Relaxed structures: P21/c La2SiO5(100) on R-3m BaSiF6(10-10)

1 cell of La2SiO5(100) on 1 of BaSiF6(10-10), with [001] along [0001]; the film is strained by −1.0% and −4.9% in the plane and +3.5% along its normal. The learned potential PET-MAD placed the film on the substrate, for up to three pairs of terminations. DFT then relaxed up to 6 Å on each side of the interface, with the rest of the substrate held and the rest of the film rigid, and the same atoms of each slab alone.

The strained slab of P21/c La2SiO5(100) alone (24 La, 60 O and 12 Si atoms), relaxed in r2SCAN+rVV10:
96
Lattice="6.9385 0 0 0 7.1311 0 0 0 38.4" pbc="T T F"
O 6.714 5.882 6.619
O 3.244 6.266 6.62
O 1.033 1.217 6.666
La 3.343 1.442 6.74
La 6.812 3.575 6.74
O 4.502 3.799 6.666
Si 6.908 0.164 7.331
Si 3.439 4.853 7.33
O 5.594 1.173 7.416
O 2.125 3.844 7.416
O 3.292 1.549 9.04
O 6.761 3.468 9.04
O 3.714 5.133 8.966
O 0.244 7.015 8.966
La 5.578 1.605 9.876
La 2.109 3.412 9.876
La 5.847 5.212 10.31
La 2.378 6.936 10.309
O 0.843 1.735 11.221
O 4.313 3.282 11.222
O 1.143 5.144 11.16
O 4.61 7.003 11.16
O 2.282 0.275 12.763
Si 1.037 1.338 12.803
Si 4.51 3.679 12.805
O 5.754 4.743 12.762
O 6.737 0.454 13.379
O 3.273 4.564 13.382
La 0.963 5.296 13.624
La 4.43 6.852 13.627
O 4.733 2.456 13.814
O 1.259 2.562 13.812
O 2.647 6.023 15.48
O 6.123 6.13 15.48
La 6.421 1.73 15.667
La 2.948 3.288 15.669
O 4.112 0.996 15.913
O 0.645 4.022 15.913
Si 2.873 0.114 16.491
O 1.631 1.182 16.534
O 5.101 3.84 16.526
Si 6.345 4.905 16.488
O 6.254 1.618 18.137
O 2.785 3.401 18.135
O 6.544 5.279 18.077
O 3.075 6.869 18.079
La 1.544 1.601 19.004
La 5.014 3.417 18.998
La 1.83 5.166 19.398
La 5.298 6.983 19.397
O 3.769 1.716 20.321
O 0.299 3.303 20.321
O 4.059 5.184 20.26
O 0.59 6.965 20.263
O 5.213 0.275 21.868
Si 3.968 1.338 21.908
Si 0.502 3.679 21.909
O 1.747 4.743 21.867
O 2.729 0.454 22.484
O 6.204 4.564 22.487
La 3.894 5.296 22.729
La 0.422 6.852 22.732
O 0.726 2.456 22.919
O 4.19 2.562 22.917
O 5.578 6.023 24.585
O 2.116 6.13 24.585
La 2.414 1.73 24.772
La 5.88 3.288 24.774
O 0.104 0.996 25.018
O 3.576 4.022 25.018
Si 5.804 0.114 25.596
O 4.562 1.182 25.639
O 1.093 3.84 25.631
Si 2.337 4.905 25.593
O 2.235 1.583 27.225
O 5.705 3.432 27.223
O 2.526 5.307 27.168
O 5.995 6.841 27.169
La 4.462 1.655 28.096
La 0.993 3.365 28.09
La 4.733 5.17 28.513
La 1.262 6.979 28.512
O 6.6 1.563 29.416
O 3.13 3.457 29.414
O 0.089 5.111 29.366
O 3.558 7.034 29.367
O 1.25 0.276 30.96
Si 3.405 3.742 31.05
O 4.721 4.739 30.961
Si 6.873 1.275 31.051
La 3.497 0.012 31.672
O 5.803 0.23 31.703
O 3.61 2.329 31.749
O 2.335 4.788 31.703
La 0.03 5.006 31.669
O 0.143 2.686 31.754
